Crystal record: RaPdI6 (R-3m)

This crystal was built from RaPdCl6 (R-3m; itself a constructed crystal) by replacing Cl by I.

Our DFT code relaxed the cell in r2SCAN, with our DFT code's soft PAW datasets, plane waves to 540 eV, Gaussian smearing of 0.1 eV. A copy was also relaxed with PBEsol (our DFT code), the machine-learned potential PET-MAD-S 1.6 and LAK (VASP).

Computing times, on virtual CPUs of a shared AMD EPYC server
Method | k-points | One run
r2SCAN (our DFT code) | 7×7×7 | 61 s on 2 CPUs
r2SCAN (VASP) | 7×7×7 | not given
PBEsol (our DFT code) | 7×7×7 | 94 s on 1 CPU
LAK (VASP) | 7×7×7 | not given
HLE17 (VASP) | 7×7×7 | not given
PET-MAD-S 1.6 | n/a | under 1 s on 1 CPU
One run is the wall time to compute the 8-atom cell from scratch, at fixed geometry with those k-points, plus any analysis of its bands, orbitals and charges, which differs between methods.

The formation energy's elemental references include the I2 molecule. The density of states is a broadened average over interpolated bands, and can be 20% or more from the value at the Fermi level itself.

Trigonal, R-3m (No. 166, hexagonal axes), with a = 11.229 Å, c = 8.821 Å
I 18h (0.4357, 0.2179, 0.010)
Pd 3b (0, 0, 1/2)
Ra 3a (0, 0, 0)

At 0 K, PBEsol finds a vibration that is very soft or unstable.

Property | Method and value
Formation energy (eV/atom) | r2SCAN gives −0.997, PBEsol gives −0.949, PET-MAD-S 1.6 gives −1.000, LAK gives −1.010
Volume per atom (Å³) | r2SCAN gives 40.13, PBEsol gives 37.07, PET-MAD-S 1.6 gives 39.07, LAK gives 42.20
Bulk modulus (GPa) | PBEsol gives 20, PET-MAD-S 1.6 gives 19
Density of states at E_F (states/eV per atom) | r2SCAN gives 0.25, PBEsol gives 0.30, LAK gives 0.22
Shear modulus (GPa) | PBEsol gives 9, PET-MAD-S 1.6 gives 8
Debye temperature from elasticity (K) | PBEsol gives 123, PET-MAD-S 1.6 gives 118
Highest phonon at Γ (cm⁻¹) | PBEsol gives 179, PET-MAD-S 1.6 gives 179

It has no band gap in r2SCAN, and the states at the Fermi level are mainly I p.